Relaxed structures: I4/mcm V5Si3(110) on P63/mmc Ru(0001)

1 cell of V5Si3(110) on 5 of Ru(0001), with [001] along [1-100]; the film is strained by +2.2% and −0.3% in the plane and −0.3% along its normal. The learned potential PET-MAD placed the film on the substrate, for up to three pairs of terminations. DFT then relaxed up to 6 Å on each side of the interface, with the rest of the substrate held and the rest of the film rigid, and the same atoms of each slab alone.

The interface (30 Ru, 12 Si and 20 V atoms), relaxed in r2SCAN+rVV10:
62
Lattice="0 4.6751 0 -6.7479 -2.3375 0 0 0 38.4" pbc="T T F"
Ru -6.747 -0.78 6.989
Ru -4.048 -0.78 6.989
Ru -5.397 1.557 6.989
Ru -2.698 1.557 6.989
Ru -1.349 3.895 6.989
Ru -5.398 -1.558 9.041
Ru -4.049 0.779 9.041
Ru -1.349 0.779 9.041
Ru -2.699 3.117 9.041
Ru 0 3.117 9.041
Ru -4.049 -0.78 11.193
Ru -5.399 1.557 11.193
Ru -2.7 1.557 11.193
Ru -0.001 1.557 11.193
Ru -1.35 3.895 11.193
Ru -5.399 -1.559 13.32
Ru -4.047 0.774 13.327
Ru -1.359 0.78 13.32
Ru -2.708 3.108 13.325
Ru -0.004 3.121 13.335
Ru -0.003 1.537 15.422
Ru -5.367 1.555 15.449
Ru -1.384 3.892 15.448
Ru -4.034 -0.773 15.454
Ru -2.719 1.562 15.453
Ru -5.376 -1.524 17.548
Ru -1.383 0.812 17.546
Ru -0.005 3.111 17.473
Ru -3.989 0.716 17.709
Ru -2.769 3.052 17.704
V -5.389 1.583 19.448
V -1.373 3.92 19.446
Si -0.008 1.601 19.456
V -4.26 -0.789 20.134
V -2.501 1.545 20.137
V -0.008 0.373 21.645
Si -2.273 -0.773 21.673
Si -4.49 1.566 21.674
V -0.007 2.739 21.664
V -4.42 -0.772 22.963
V -2.342 1.562 22.963
Si -0.007 1.555 23.838
V -5.383 1.561 23.961
V -1.38 3.901 23.96
Si -3.382 0.394 24.923
Si -3.381 2.732 24.918
V -5.393 -0.781 25.898
V -1.369 1.563 25.898
Si -0.007 3.896 26.023
V -2.358 -0.776 26.882
V -4.406 1.563 26.879
Si -4.515 -0.775 28.194
V -0.009 0.397 28.227
Si -2.252 1.56 28.194
V -0.011 2.724 28.228
V -2.357 -0.775 29.494
V -4.407 1.564 29.495
V -5.399 -0.776 30.466
V -1.366 1.562 30.467
Si -0.009 3.9 30.492
Si -3.385 0.396 31.466
Si -3.381 2.733 31.472

The strained slab of I4/mcm V5Si3(110) alone (12 Si and 20 V atoms), relaxed in r2SCAN+rVV10:
32
Lattice="0 4.6751 0 -6.7479 -2.3375 0 0 0 25.6" pbc="T T F"
Si -0.006 1.535 6.739
V -5.567 1.536 6.848
V -1.194 3.871 6.847
V -4.473 -0.805 7.856
V -2.288 1.537 7.856
Si -4.543 1.533 9.03
Si -2.218 3.874 9.03
V -0.005 0.372 9.053
V -0.007 2.698 9.053
V -4.411 -0.802 10.319
V -2.35 1.534 10.319
Si -0.006 1.535 11.238
V -5.382 1.533 11.365
V -1.379 3.874 11.365
Si -3.381 0.367 12.321
Si -3.38 2.704 12.316
V -5.392 -0.809 13.296
V -1.368 1.536 13.296
Si -0.006 3.869 13.421
V -2.357 -0.803 14.279
V -4.405 1.535 14.277
Si -4.514 -0.803 15.592
V -0.009 0.369 15.625
Si -2.251 1.532 15.592
V -0.01 2.696 15.626
V -2.356 -0.803 16.892
V -4.406 1.537 16.893
V -5.398 -0.804 17.864
V -1.365 1.535 17.864
Si -0.008 3.872 17.89
Si -3.384 0.368 18.863
Si -3.38 2.705 18.869

The interface (30 Ru, 12 Si and 20 V atoms), relaxed in r2SCAN+rVV10:
62
Lattice="0 4.6751 0 -6.7479 -2.3375 0 0 0 38.4" pbc="T T F"
Ru -6.747 -0.78 6.832
Ru -4.048 -0.78 6.832
Ru -5.397 1.557 6.832
Ru -2.698 1.557 6.832
Ru -1.349 3.895 6.832
Ru -5.398 -1.558 8.884
Ru -4.049 0.779 8.884
Ru -1.349 0.779 8.884
Ru -2.699 3.117 8.884
Ru 0 3.117 8.884
Ru -4.049 -0.78 11.035
Ru -5.399 1.557 11.035
Ru -2.7 1.557 11.035
Ru -0.001 1.557 11.035
Ru -1.35 3.895 11.035
Ru -5.411 -1.558 13.181
Ru -4.042 0.784 13.17
Ru -1.356 0.761 13.184
Ru -2.696 3.123 13.176
Ru -0.026 3.119 13.162
Ru -5.434 1.531 15.228
Ru -4.021 -0.78 15.273
Ru -2.662 1.599 15.266
Ru -0.034 1.586 15.277
Ru -1.357 3.861 15.389
Ru -5.5 -1.633 17.242
Ru -4.024 0.862 17.252
Ru -1.369 0.765 17.437
Ru -6.691 0.781 17.682
Ru -2.784 3.125 17.707
Si -4.694 -0.433 18.997
V -2.663 0.809 19.605
V -0.032 0.781 19.6
Si -1.342 3.131 19.631
V -5.762 0.913 20.679
V -3.641 3.004 20.721
Si -5.872 -1.489 21.895
V -1.32 -0.379 21.867
Si -3.544 0.725 21.899
V -1.344 1.956 21.866
V -5.727 0.803 23.19
V -3.694 3.118 23.199
Si -1.336 3.127 24.075
V -6.715 -1.542 24.215
V -2.705 0.786 24.219
Si -4.71 -0.377 25.169
Si -4.711 1.961 25.174
V -6.723 0.785 26.148
V -2.698 3.13 26.149
Si -1.337 0.785 26.279
V -5.729 -1.537 27.142
V -3.695 0.781 27.143
Si -5.86 0.834 28.442
Si -3.566 3.083 28.444
V -1.357 -0.385 28.491
V -1.323 1.961 28.485
V -5.728 -1.476 29.713
V -3.694 0.725 29.711
V -6.724 0.809 30.705
Si -1.338 0.796 30.737
V -2.703 3.113 30.707
Si -4.715 1.959 31.587

The strained slab of I4/mcm V5Si3(110) alone (12 Si and 20 V atoms), relaxed in r2SCAN+rVV10:
32
Lattice="0 4.6751 0 -6.7479 -2.3375 0 0 0 25.92" pbc="T T F"
Si -4.734 -0.368 6.579
V -2.711 0.789 7.429
V -0.008 0.81 7.429
Si -1.359 3.138 7.391
V -5.768 0.893 8.416
V -3.699 3.046 8.416
Si -5.882 -1.487 9.682
V -1.341 -0.356 9.679
Si -3.584 0.75 9.682
V -1.377 1.957 9.678
V -5.755 0.801 10.983
V -3.711 3.137 10.983
Si -1.359 3.138 11.867
V -6.739 -1.531 11.994
V -2.727 0.796 11.994
Si -4.732 -0.368 12.951
Si -4.734 1.97 12.956
V -6.745 0.794 13.93
V -2.72 3.139 13.93
Si -1.359 0.794 14.061
V -5.751 -1.528 14.924
V -3.717 0.79 14.924
Si -5.883 0.843 16.224
Si -3.588 3.092 16.225
V -1.379 -0.376 16.273
V -1.345 1.97 16.267
V -5.75 -1.467 17.495
V -3.716 0.733 17.492
V -6.747 0.818 18.486
Si -1.361 0.805 18.519
V -2.725 3.122 18.489
Si -4.738 1.968 19.368

The interface (30 Ru, 12 Si and 20 V atoms), relaxed in r2SCAN+rVV10:
62
Lattice="0 4.6751 0 -6.7479 -2.3375 0 0 0 38.4" pbc="T T F"
Ru -6.747 -0.78 7.121
Ru -4.048 -0.78 7.121
Ru -5.397 1.557 7.121
Ru -2.698 1.557 7.121
Ru -1.349 3.895 7.121
Ru -5.398 -1.558 9.173
Ru -4.049 0.779 9.173
Ru -1.349 0.779 9.173
Ru -2.699 3.117 9.173
Ru 0 3.117 9.173
Ru -4.049 -0.78 11.324
Ru -5.399 1.557 11.324
Ru -2.7 1.557 11.324
Ru -0.001 1.557 11.324
Ru -1.35 3.895 11.324
Ru -5.385 -1.554 13.462
Ru -4.029 0.777 13.452
Ru -1.374 0.776 13.451
Ru -2.704 3.097 13.471
Ru -0.02 3.119 13.463
Ru -3.991 -0.738 15.547
Ru -5.365 1.532 15.512
Ru -0.034 1.531 15.511
Ru -1.411 3.936 15.545
Ru -2.7 1.518 15.745
Ru -5.314 -1.548 17.498
Ru -0.091 3.126 17.497
Ru -2.703 3.114 17.82
Ru -4.091 0.798 18.184
Ru -1.312 0.798 18.183
Si -6.083 -0.394 19.374
Si -6.069 1.943 19.373
Si -2.701 0.776 20.15
V -4.009 3.119 20.069
V -1.395 3.119 20.069
V -5.034 0.782 21.233
V -0.368 0.783 21.233
Si -4.91 -1.558 22.431
V -2.702 -0.386 22.398
V -2.701 1.946 22.392
Si -0.493 3.119 22.43
V -5.052 0.778 23.73
V -0.352 0.783 23.731
Si -2.702 0.785 24.61
V -4.066 3.12 24.736
V -1.338 3.117 24.735
Si -6.076 -0.388 25.716
Si -6.075 1.95 25.711
V -4.06 0.779 26.669
V -1.343 0.776 26.669
Si -2.702 3.112 26.808
V -5.06 -1.558 27.685
V -0.346 3.116 27.684
V -2.704 -0.389 29.005
Si -4.932 0.778 28.981
Si -0.476 0.777 28.982
V -2.704 1.941 29.008
V -5.006 -1.558 30.199
V -0.4 3.116 30.201
V -3.953 0.779 31.168
V -1.456 0.78 31.168
Si -2.701 3.117 31.3

The strained slab of I4/mcm V5Si3(110) alone (12 Si and 20 V atoms), relaxed in r2SCAN+rVV10:
32
Lattice="0 4.6751 0 -6.7479 -2.3375 0 0 0 25.6" pbc="T T F"
Si -6.071 -0.405 6.721
Si -6.071 1.933 6.722
Si -2.697 0.764 7.697
V -4.029 3.101 7.757
V -1.365 3.102 7.757
V -5.014 0.763 8.672
V -0.38 0.765 8.672
Si -4.949 -1.575 10.002
V -2.697 -0.416 9.988
V -2.697 1.944 9.988
Si -0.445 3.102 10.002
V -5.041 0.761 11.322
V -0.353 0.766 11.322
Si -2.697 0.767 12.178
V -4.061 3.103 12.304
V -1.333 3.1 12.303
Si -6.071 -0.405 13.284
Si -6.07 1.932 13.28
V -4.055 0.761 14.237
V -1.338 0.758 14.237
Si -2.698 3.095 14.376
V -5.056 -1.576 15.253
V -0.341 3.099 15.252
Si -4.927 0.76 16.549
Si -0.471 0.759 16.55
V -2.699 -0.406 16.573
V -2.699 1.923 16.576
V -5.001 -1.575 17.767
V -0.396 3.098 17.769
V -3.948 0.761 18.736
V -1.452 0.762 18.736
Si -2.697 3.1 18.868
